Relaxed crystal structures

HgZn2Te3 (Imm2), relaxed in r2SCAN:
{"group": "Imm2", "cell": {"a": 13.27, "b": 4.417, "c": 6.269}, "sites": [["Hg", "2a", 0, 0, 0], ["Zn", "4c", 0.3311, 0, 0.0043], ["Te", "2b", 0, 0.5, 0.2812], ["Te", "4c", 0.175, 0, 0.7409]]}
